Relaxed structures: I4/mmm SrGa4(101) on P63/mmc Ta4AlC3(0001)

4 cells of SrGa4(101) on 12 of Ta4AlC3(0001), with [11-1] along [11-20]; the film is strained by +1.2% and −1.6% in the plane and +0.6% along its normal. The learned potential PET-MAD placed the film on the substrate, for up to three pairs of terminations. DFT then relaxed up to 6 Å on each side of the interface, with the rest of the substrate held and the rest of the film rigid, and the same atoms of each slab alone.

The interface (12 Al, 36 C, 48 Ga, 12 Sr and 48 Ta atoms), relaxed in r2SCAN+rVV10:
156
Lattice="-6.2369 0 0 0 -16.204 0 0 0 35.84" pbc="T T F"
Al -4.677 -15.308 6.541
Al -1.559 -15.308 6.541
Al -3.118 -12.607 6.541
Al 0 -12.607 6.541
Al -4.677 -9.907 6.541
Al -1.559 -9.907 6.541
Al -3.118 -7.206 6.541
Al 0 -7.206 6.541
Al -4.677 -4.505 6.541
Al -1.559 -4.505 6.541
Al -3.118 -1.805 6.541
Al 0 -1.805 6.541
Ta -3.122 -16.2 8.734
Ta -0.004 -16.2 8.734
Ta -4.681 -13.499 8.734
Ta -1.563 -13.499 8.734
Ta -3.122 -10.799 8.734
Ta -0.004 -10.799 8.734
Ta -4.681 -8.098 8.734
Ta -1.563 -8.098 8.734
Ta -3.122 -5.397 8.734
Ta -0.004 -5.397 8.734
Ta -4.681 -2.697 8.734
Ta -1.563 -2.697 8.734
C -3.12 -14.403 9.927
C -0.002 -14.403 9.927
C -4.68 -11.702 9.927
C -1.561 -11.702 9.927
C -3.12 -9.001 9.927
C -0.002 -9.001 9.927
C -4.68 -6.301 9.927
C -1.561 -6.301 9.927
C -3.12 -3.6 9.927
C -0.002 -3.6 9.927
C -4.68 -0.899 9.927
C -1.561 -0.899 9.927
Ta -4.679 -15.305 11.214
Ta -1.56 -15.305 11.214
Ta -3.12 -12.604 11.214
Ta -0.001 -12.604 11.214
Ta -4.679 -9.903 11.214
Ta -1.56 -9.903 11.214
Ta -3.12 -7.203 11.214
Ta -0.001 -7.203 11.214
Ta -4.679 -4.502 11.214
Ta -1.56 -4.502 11.214
Ta -3.12 -1.802 11.214
Ta -0.001 -1.802 11.214
C -0.001 -16.202 12.543
C -4.688 -13.507 12.539
C -1.567 -13.504 12.532
C -3.131 -10.806 12.53
C -0.01 -10.809 12.533
C -4.681 -8.101 12.527
C -1.561 -8.102 12.531
C -6.227 -5.393 12.527
C -3.108 -5.395 12.533
C -4.67 -2.697 12.543
C -1.553 -2.698 12.538
C -3.121 -0.002 12.539
Ta -3.128 -14.4 13.882
Ta -0.019 -14.404 13.892
Ta -4.694 -11.699 13.879
Ta -1.58 -11.704 13.88
Ta -3.123 -9.005 13.871
Ta -0.005 -9.004 13.862
Ta -4.661 -6.29 13.868
Ta -1.541 -6.301 13.866
Ta -6.228 -3.597 13.884
Ta -3.105 -3.6 13.879
Ta -4.691 -0.908 13.892
Ta -1.559 -0.894 13.889
C -4.697 -15.281 15.148
C -6.229 -7.24 15.143
C -3.059 -7.185 15.131
C -1.572 -15.308 15.184
C -3.147 -12.605 15.156
C -0.038 -12.589 15.166
C -4.71 -9.901 15.158
C -1.59 -9.915 15.151
C -4.645 -4.495 15.167
C -1.537 -4.504 15.175
C -6.219 -1.781 15.191
C -3.129 -1.81 15.169
Ta -1.597 -13.502 16.343
Ta -3.176 -10.811 16.34
Ta -0.037 -10.767 16.337
Ta -4.614 -8.076 16.268
Ta -1.536 -8.124 16.349
Ta -6.197 -5.444 16.294
Ta -3.152 -0.001 16.311
Ta -6.232 -16.177 16.379
Ta -4.724 -13.483 16.376
Ta -3.072 -5.415 16.355
Ta -4.666 -2.746 16.372
Ta -1.539 -2.667 16.352
Ga -5.853 -8.841 18.403
Ga -0.277 -3.934 18.428
Ga -1.723 -0.635 18.446
Ga -2.924 -12.572 18.454
Ga -1.475 -6.403 18.479
Ga -2.974 -3.465 18.512
Ga -3.987 -15.069 18.569
Ga -5.207 -11.536 18.597
Sr -2.422 -9.65 19.649
Sr -4.435 -6.019 19.61
Sr -0.562 -14.041 19.78
Sr -5.226 -1.536 19.784
Ga -3.711 -12.673 20.877
Ga -5.564 -8.669 20.902
Ga -0.708 -4.423 20.888
Ga -2.154 -0.62 20.927
Ga -1.329 -6.931 21.093
Ga -2.834 -3.117 21.121
Ga -4.18 -15.169 21.227
Ga -5.823 -11.166 21.209
Ga -3.402 -7.889 22.246
Ga -0.117 -16.031 22.348
Ga -1.682 -11.977 22.302
Ga -4.867 -3.864 22.347
Ga -3.783 -10.439 22.743
Ga -0.728 -2.329 22.745
Ga -2.187 -14.482 22.777
Ga -5.487 -6.356 22.753
Sr -5.362 -13.28 23.816
Sr -0.685 -9.229 23.816
Sr -2.244 -5.178 23.816
Sr -3.803 -1.127 23.816
Ga -0.636 -16.124 24.857
Ga -2.196 -12.073 24.857
Ga -3.755 -8.022 24.857
Ga -5.314 -3.971 24.857
Ga -2.688 -14.569 25.377
Ga -4.247 -10.518 25.377
Ga -5.806 -6.468 25.377
Ga -1.129 -2.417 25.377
Ga -4.827 -15.428 26.373
Ga -0.149 -11.377 26.373
Ga -1.708 -7.326 26.373
Ga -3.268 -3.275 26.373
Ga -0.65 -13.88 26.819
Ga -2.209 -9.829 26.819
Ga -3.769 -5.778 26.819
Ga -5.328 -1.726 26.819
Sr -3.835 -12.689 28.091
Sr -5.394 -8.638 28.091
Sr -0.717 -4.587 28.091
Sr -2.276 -0.536 28.091
Ga -5.331 -15.525 29.025
Ga -0.654 -11.475 29.025
Ga -2.213 -7.424 29.025
Ga -3.772 -3.373 29.025
Ga -0.974 -13.925 29.392
Ga -2.533 -9.874 29.392
Ga -4.092 -5.823 29.392
Ga -5.652 -1.772 29.392

The strained slab of I4/mmm SrGa4(101) alone (48 Ga and 12 Sr atoms), relaxed in r2SCAN+rVV10:
60
Lattice="-6.2369 0 0 0 -16.204 0 0 0 25.6" pbc="T T F"
Ga -3.53 -12.746 7.281
Ga -5.119 -8.705 7.296
Ga -0.411 -4.644 7.28
Ga -1.996 -0.601 7.294
Ga -3.838 -15.179 7.508
Ga -5.391 -11.142 7.508
Ga -0.721 -7.076 7.508
Ga -2.27 -3.038 7.507
Sr -0.642 -13.914 8.576
Sr -2.204 -9.862 8.575
Sr -3.761 -5.811 8.576
Sr -5.32 -1.761 8.573
Ga -3.757 -12.632 9.864
Ga -5.314 -8.579 9.875
Ga -0.639 -4.53 9.863
Ga -2.195 -0.478 9.874
Ga -4.247 -15.133 10.177
Ga -5.807 -11.081 10.177
Ga -1.129 -7.03 10.177
Ga -2.688 -2.979 10.177
Ga -0.124 -16.015 11.231
Ga -1.687 -11.963 11.228
Ga -3.242 -7.913 11.232
Ga -4.806 -3.861 11.228
Ga -2.181 -14.463 11.738
Ga -3.742 -10.413 11.737
Ga -5.3 -6.36 11.737
Ga -0.623 -2.311 11.737
Sr -5.294 -13.26 12.788
Sr -0.616 -9.209 12.788
Sr -2.175 -5.158 12.788
Sr -3.734 -1.107 12.788
Ga -0.568 -16.104 13.829
Ga -2.127 -12.053 13.829
Ga -3.686 -8.002 13.829
Ga -5.245 -3.951 13.829
Ga -2.619 -14.549 14.349
Ga -4.178 -10.498 14.349
Ga -5.737 -6.447 14.349
Ga -1.06 -2.396 14.349
Ga -4.758 -15.408 15.346
Ga -0.08 -11.357 15.346
Ga -1.64 -7.306 15.346
Ga -3.199 -3.255 15.346
Ga -0.581 -13.859 15.791
Ga -2.14 -9.808 15.791
Ga -3.7 -5.757 15.791
Ga -5.259 -1.706 15.791
Sr -3.766 -12.669 17.064
Sr -5.326 -8.618 17.064
Sr -0.648 -4.567 17.064
Sr -2.207 -0.516 17.064
Ga -5.262 -15.505 17.997
Ga -0.585 -11.454 17.997
Ga -2.144 -7.403 17.997
Ga -3.703 -3.352 17.997
Ga -0.905 -13.904 18.364
Ga -2.464 -9.853 18.364
Ga -4.023 -5.802 18.364
Ga -5.583 -1.751 18.364

The interface (12 Al, 36 C, 48 Ga, 12 Sr and 48 Ta atoms), relaxed in r2SCAN+rVV10:
156
Lattice="-6.2369 0 0 0 -16.204 0 0 0 35.84" pbc="T T F"
Al -4.677 -15.308 6.563
Al -1.559 -15.308 6.563
Al -3.118 -12.607 6.563
Al 0 -12.607 6.563
Al -4.677 -9.907 6.563
Al -1.559 -9.907 6.563
Al -3.118 -7.206 6.563
Al 0 -7.206 6.563
Al -4.677 -4.505 6.563
Al -1.559 -4.505 6.563
Al -3.118 -1.805 6.563
Al 0 -1.805 6.563
Ta -3.122 -16.2 8.757
Ta -0.004 -16.2 8.757
Ta -4.681 -13.499 8.757
Ta -1.563 -13.499 8.757
Ta -3.122 -10.799 8.757
Ta -0.004 -10.799 8.757
Ta -4.681 -8.098 8.757
Ta -1.563 -8.098 8.757
Ta -3.122 -5.397 8.757
Ta -0.004 -5.397 8.757
Ta -4.681 -2.697 8.757
Ta -1.563 -2.697 8.757
C -3.12 -14.403 9.95
C -0.002 -14.403 9.95
C -4.68 -11.702 9.95
C -1.561 -11.702 9.95
C -3.12 -9.001 9.95
C -0.002 -9.001 9.95
C -4.68 -6.301 9.95
C -1.561 -6.301 9.95
C -3.12 -3.6 9.95
C -0.002 -3.6 9.95
C -4.68 -0.899 9.95
C -1.561 -0.899 9.95
Ta -4.679 -15.305 11.236
Ta -1.56 -15.305 11.236
Ta -3.12 -12.604 11.236
Ta -0.001 -12.604 11.236
Ta -4.679 -9.903 11.236
Ta -1.56 -9.903 11.236
Ta -3.12 -7.203 11.236
Ta -0.001 -7.203 11.236
Ta -4.679 -4.502 11.236
Ta -1.56 -4.502 11.236
Ta -3.12 -1.802 11.236
Ta -0.001 -1.802 11.236
C -3.116 -16.202 12.556
C -4.675 -13.506 12.563
C -1.556 -13.502 12.563
C -3.121 -10.802 12.561
C 0 -10.799 12.562
C -4.681 -8.099 12.562
C -1.562 -8.102 12.565
C -3.123 -5.407 12.563
C -0.006 -5.404 12.564
C -4.681 -2.699 12.556
C -1.563 -2.697 12.56
C 0 0.001 12.558
Ta -6.235 -14.407 13.905
Ta -3.111 -14.401 13.908
Ta -4.681 -11.708 13.898
Ta -1.563 -11.691 13.909
Ta -3.129 -9 13.903
Ta -0.001 -8.998 13.909
Ta -4.693 -6.298 13.917
Ta -1.561 -6.312 13.912
Ta -3.128 -3.596 13.892
Ta -0.001 -3.602 13.897
Ta -4.672 -0.898 13.896
Ta -1.558 -0.894 13.896
C -4.649 -15.299 15.184
C -1.556 -15.289 15.195
C -6.232 -12.631 15.174
C -3.13 -12.617 15.18
C -4.679 -9.907 15.202
C -1.557 -9.875 15.184
C -3.122 -7.204 15.192
C -0.017 -7.181 15.21
C -4.702 -4.487 15.181
C -1.554 -4.51 15.154
C -6.235 -1.786 15.155
C -3.124 -1.812 15.183
Ta -3.108 -10.813 16.332
Ta -0.007 -10.834 16.331
Ta -3.137 -5.383 16.325
Ta -1.551 -2.708 16.334
Ta -6.208 -0.003 16.349
Ta -4.671 -13.505 16.404
Ta -1.559 -13.505 16.368
Ta -4.693 -8.081 16.39
Ta -1.562 -8.135 16.384
Ta -0.013 -5.38 16.407
Ta -4.696 -2.685 16.353
Ta -3.096 -0.014 16.377
Ga -4.659 -11.649 18.485
Ga -6.152 -9.31 18.524
Ga -3.356 -9.05 18.522
Ga -1.28 -0.916 18.49
Ga -3.074 -14.376 18.601
Ga -0.242 -14.282 18.61
Ga -4.328 -6.193 18.595
Ga -1.826 -4.987 18.563
Ga -3.176 -2.818 18.587
Ga -4.757 -0.742 18.659
Ga -6.104 -5.1 19.991
Ga -0.801 -2.677 20.241
Ga -1.586 -9.049 20.26
Ga -4.868 -14.876 20.489
Ga -3.386 -10.941 20.527
Ga -2.039 -6.585 20.625
Sr -0.333 -11.896 21.265
Sr -1.958 -15.925 21.429
Sr -5.018 -7.861 21.449
Sr -3.72 -3.748 21.559
Ga -3.45 -13.008 22.323
Ga -5.086 -0.838 22.366
Ga -0.488 -4.992 22.555
Ga -2.057 -8.952 22.72
Ga -0.913 -2.433 22.912
Ga -5.532 -14.549 23.04
Ga -4.085 -10.555 23.03
Ga -2.536 -6.448 23.119
Ga -1.542 -13.726 24
Ga -6.22 -9.675 24
Ga -4.661 -5.624 24
Ga -3.102 -1.573 24
Ga -3.57 -15.288 24.525
Ga -2.01 -11.237 24.525
Ga -0.451 -7.186 24.525
Ga -5.129 -3.135 24.525
Sr -5.098 -12.431 25.578
Sr -3.539 -8.38 25.578
Sr -1.98 -4.329 25.578
Sr -0.421 -0.278 25.578
Ga -1.895 -13.643 26.589
Ga -0.336 -9.592 26.589
Ga -5.014 -5.541 26.589
Ga -3.454 -1.49 26.589
Ga -3.957 -15.187 27.111
Ga -2.398 -11.136 27.111
Ga -0.839 -7.085 27.111
Ga -5.516 -3.034 27.111
Ga -6.197 -14.316 28.203
Ga -4.638 -10.265 28.203
Ga -3.079 -6.215 28.203
Ga -1.519 -2.163 28.203
Ga -1.901 -15.905 28.876
Ga -0.341 -11.854 28.876
Ga -5.019 -7.803 28.876
Ga -3.46 -3.752 28.876
Sr -3.395 -13.05 29.433
Sr -1.835 -8.999 29.433
Sr -0.276 -4.948 29.433
Sr -4.954 -0.897 29.433

The strained slab of I4/mmm SrGa4(101) alone (48 Ga and 12 Sr atoms), relaxed in r2SCAN+rVV10:
60
Lattice="-6.2369 0 0 0 -16.204 0 0 0 24" pbc="T T F"
Ga -5.124 -12.478 6.555
Ga -3.564 -8.428 6.555
Ga -2.005 -4.376 6.555
Ga -0.446 -0.325 6.555
Ga -0.778 -14.069 6.948
Ga -5.456 -10.019 6.949
Ga -3.896 -5.968 6.949
Ga -2.338 -1.917 6.948
Ga -3.006 -13.225 7.704
Ga -1.447 -9.174 7.704
Ga -6.124 -5.123 7.704
Ga -4.565 -1.072 7.704
Ga -5.043 -14.779 8.51
Ga -3.484 -10.728 8.51
Ga -1.925 -6.677 8.51
Ga -0.366 -2.626 8.51
Sr -2.016 -15.933 9.526
Sr -0.457 -11.882 9.526
Sr -5.134 -7.831 9.526
Sr -3.575 -3.78 9.526
Ga -3.551 -13.064 10.425
Ga -1.992 -9.013 10.425
Ga -0.433 -4.962 10.425
Ga -5.11 -0.911 10.425
Ga -5.565 -14.627 11.101
Ga -4.006 -10.575 11.101
Ga -2.446 -6.524 11.101
Ga -0.887 -2.474 11.101
Ga -1.528 -13.779 12.024
Ga -6.205 -9.728 12.024
Ga -4.646 -5.677 12.024
Ga -3.087 -1.626 12.024
Ga -3.555 -15.34 12.549
Ga -1.996 -11.289 12.549
Ga -0.436 -7.238 12.549
Ga -5.114 -3.187 12.549
Sr -5.083 -12.483 13.601
Sr -3.524 -8.432 13.601
Sr -1.965 -4.381 13.601
Sr -0.406 -0.33 13.601
Ga -1.88 -13.695 14.612
Ga -0.321 -9.644 14.612
Ga -4.999 -5.593 14.612
Ga -3.439 -1.542 14.612
Ga -3.942 -15.239 15.135
Ga -2.383 -11.188 15.135
Ga -0.824 -7.137 15.135
Ga -5.501 -3.086 15.135
Ga -6.182 -14.369 16.227
Ga -4.623 -10.318 16.227
Ga -3.064 -6.267 16.227
Ga -1.504 -2.216 16.227
Ga -1.886 -15.957 16.9
Ga -0.327 -11.906 16.9
Ga -5.004 -7.855 16.9
Ga -3.445 -3.804 16.9
Sr -3.38 -13.103 17.456
Sr -1.821 -9.052 17.456
Sr -0.261 -5.001 17.456
Sr -4.939 -0.95 17.456

The interface (12 Al, 36 C, 48 Ga, 12 Sr and 48 Ta atoms), relaxed in r2SCAN+rVV10:
156
Lattice="-6.2369 0 0 0 -16.204 0 0 0 38.4" pbc="T T F"
Al -4.677 -15.308 7.395
Al -1.559 -15.308 7.395
Al -3.118 -12.607 7.395
Al 0 -12.607 7.395
Al -4.677 -9.907 7.395
Al -1.559 -9.907 7.395
Al -3.118 -7.206 7.395
Al 0 -7.206 7.395
Al -4.677 -4.505 7.395
Al -1.559 -4.505 7.395
Al -3.118 -1.805 7.395
Al 0 -1.805 7.395
Ta -3.122 -16.2 9.588
Ta -0.004 -16.2 9.588
Ta -4.681 -13.499 9.588
Ta -1.563 -13.499 9.588
Ta -3.122 -10.799 9.588
Ta -0.004 -10.799 9.588
Ta -4.681 -8.098 9.588
Ta -1.563 -8.098 9.588
Ta -3.122 -5.397 9.588
Ta -0.004 -5.397 9.588
Ta -4.681 -2.697 9.588
Ta -1.563 -2.697 9.588
C -3.12 -14.403 10.781
C -0.002 -14.403 10.781
C -4.68 -11.702 10.781
C -1.561 -11.702 10.781
C -3.12 -9.001 10.781
C -0.002 -9.001 10.781
C -4.68 -6.301 10.781
C -1.561 -6.301 10.781
C -3.12 -3.6 10.781
C -0.002 -3.6 10.781
C -4.68 -0.899 10.781
C -1.561 -0.899 10.781
Ta -4.679 -15.305 12.068
Ta -1.56 -15.305 12.068
Ta -3.12 -12.604 12.068
Ta -0.001 -12.604 12.068
Ta -4.679 -9.903 12.068
Ta -1.56 -9.903 12.068
Ta -3.12 -7.203 12.068
Ta -0.001 -7.203 12.068
Ta -4.679 -4.502 12.068
Ta -1.56 -4.502 12.068
Ta -3.12 -1.802 12.068
Ta -0.001 -1.802 12.068
C -3.125 -16.201 13.381
C -4.684 -13.5 13.389
C -1.562 -13.496 13.389
C -6.233 -10.802 13.394
C -3.115 -10.802 13.399
C -4.67 -8.101 13.395
C -1.552 -8.1 13.387
C -6.236 -5.403 13.39
C -3.118 -5.4 13.39
C -4.682 -2.708 13.386
C -1.567 -2.703 13.387
C -0.008 0 13.384
Ta -3.12 -14.392 14.712
Ta -0.012 -14.397 14.731
Ta -4.672 -11.699 14.747
Ta -1.546 -11.707 14.75
Ta -6.23 -8.993 14.747
Ta -3.099 -9.007 14.737
Ta -4.668 -6.303 14.727
Ta -1.561 -6.3 14.728
Ta -3.125 -3.6 14.745
Ta -0.009 -3.599 14.733
Ta -4.685 -0.9 14.709
Ta -1.574 -0.912 14.717
C -4.702 -15.316 15.978
C -1.575 -15.303 15.998
C -3.101 -12.606 16.026
C -4.64 -9.87 16.019
C -6.226 -7.21 16.016
C -3.108 -7.201 16.017
C -4.696 -4.483 16.012
C -1.563 -4.49 16.022
C -3.132 -1.805 16.019
C -0.022 -1.819 15.983
C -0.017 -12.615 16.064
C -1.544 -9.903 16.052
Ta -3.149 -16.188 17.093
Ta -0.001 -5.421 17.122
Ta -4.673 -13.564 17.157
Ta -6.187 -10.791 17.185
Ta -3.101 -10.807 17.21
Ta -4.641 -8.079 17.232
Ta -1.556 -8.067 17.218
Ta -3.135 -5.363 17.205
Ta -4.708 -2.671 17.239
Ta -0.036 -0.027 17.16
Ta -1.579 -13.522 17.275
Ta -1.577 -2.681 17.25
Ga -6.005 -14.818 19.336
Ga -1.372 -11.377 19.323
Ga -3.251 -3.505 19.389
Ga -3.282 -9.33 19.481
Ga -2.841 -6.856 19.461
Ga -6.23 -1.469 19.452
Sr -0.148 -4.472 20.142
Sr -4.382 -12.264 20.222
Sr -2.999 -0.211 20.203
Sr -0.079 -8.531 20.343
Ga -1.221 -13.408 20.677
Ga -3.146 -5.116 21.37
Ga -0.678 -1.837 22.13
Ga -3.668 -9.829 22.204
Ga -2.54 -14.082 22.559
Ga -5.228 -5.949 22.608
Ga -1.041 -4.276 23.057
Ga -4.121 -12.192 23.221
Ga -5.476 -8.372 23.248
Ga -2.499 -0.349 23.181
Sr -5.614 -15.148 23.787
Sr -0.928 -11.192 23.871
Sr -2.352 -7.13 23.935
Sr -4.08 -3.095 23.928
Ga -3.961 -9.934 25.009
Ga -0.873 -1.835 24.967
Ga -2.464 -13.998 25.109
Ga -5.566 -5.939 25.146
Ga -4.531 -12.465 25.651
Ga -6.091 -8.414 25.651
Ga -1.413 -4.363 25.651
Ga -2.972 -0.312 25.651
Ga -0.481 -13.318 26.575
Ga -2.04 -9.267 26.575
Ga -3.599 -5.216 26.575
Ga -5.158 -1.165 26.575
Ga -0.936 -15.801 27.255
Ga -2.496 -11.75 27.255
Ga -4.055 -7.699 27.255
Ga -5.614 -3.648 27.255
Sr -4.012 -14.608 28.15
Sr -5.572 -10.557 28.15
Sr -0.894 -6.506 28.15
Sr -2.453 -2.455 28.15
Ga -0.981 -13.462 29.154
Ga -2.54 -9.411 29.154
Ga -4.099 -5.36 29.154
Ga -5.659 -1.309 29.154
Ga -1.454 -15.953 29.984
Ga -3.013 -11.902 29.984
Ga -4.572 -7.851 29.984
Ga -6.132 -3.8 29.984
Ga -5.251 -12.754 30.725
Ga -0.573 -8.703 30.725
Ga -2.132 -4.652 30.725
Ga -3.692 -0.601 30.725
Ga -5.583 -15.201 31.132
Ga -0.906 -11.15 31.132
Ga -2.465 -7.099 31.132
Ga -4.024 -3.048 31.132

The strained slab of I4/mmm SrGa4(101) alone (48 Ga and 12 Sr atoms), relaxed in r2SCAN+rVV10:
60
Lattice="-6.2369 0 0 0 -16.204 0 0 0 24" pbc="T T F"
Sr -1.002 -15.786 6.533
Sr -2.56 -11.734 6.533
Sr -4.12 -7.684 6.533
Sr -5.681 -3.633 6.533
Ga -4.041 -14.579 7.174
Ga -5.599 -10.529 7.174
Ga -0.922 -6.478 7.174
Ga -2.482 -2.426 7.174
Ga -5.966 -12.992 7.811
Ga -1.288 -8.941 7.811
Ga -2.847 -4.89 7.811
Ga -4.407 -0.839 7.811
Ga -1.973 -13.854 8.828
Ga -3.532 -9.803 8.828
Ga -5.091 -5.752 8.828
Ga -0.414 -1.7 8.828
Ga -4.01 -12.303 9.412
Ga -5.569 -8.253 9.412
Ga -0.891 -4.202 9.412
Ga -2.451 -0.15 9.412
Sr -5.546 -15.164 10.425
Sr -0.869 -11.114 10.425
Sr -2.428 -7.062 10.425
Sr -3.987 -3.011 10.425
Ga -2.401 -13.97 11.452
Ga -3.96 -9.918 11.452
Ga -5.519 -5.867 11.452
Ga -0.842 -1.816 11.452
Ga -4.431 -12.414 11.986
Ga -5.99 -8.363 11.986
Ga -1.312 -4.312 11.986
Ga -2.872 -0.261 11.986
Ga -0.38 -13.268 12.909
Ga -1.939 -9.217 12.909
Ga -3.498 -5.166 12.909
Ga -5.058 -1.115 12.909
Ga -0.836 -15.75 13.589
Ga -2.395 -11.699 13.589
Ga -3.954 -7.648 13.589
Ga -5.514 -3.597 13.589
Sr -3.912 -14.558 14.484
Sr -5.471 -10.507 14.484
Sr -0.793 -6.456 14.484
Sr -2.353 -2.405 14.484
Ga -0.88 -13.412 15.488
Ga -2.439 -9.361 15.488
Ga -3.999 -5.31 15.488
Ga -5.558 -1.259 15.488
Ga -1.354 -15.902 16.318
Ga -2.913 -11.852 16.318
Ga -4.472 -7.801 16.318
Ga -6.031 -3.749 16.318
Ga -5.15 -12.703 17.059
Ga -0.473 -8.652 17.059
Ga -2.032 -4.601 17.059
Ga -3.591 -0.55 17.059
Ga -5.483 -15.151 17.466
Ga -0.805 -11.1 17.466
Ga -2.364 -7.049 17.466
Ga -3.924 -2.998 17.466
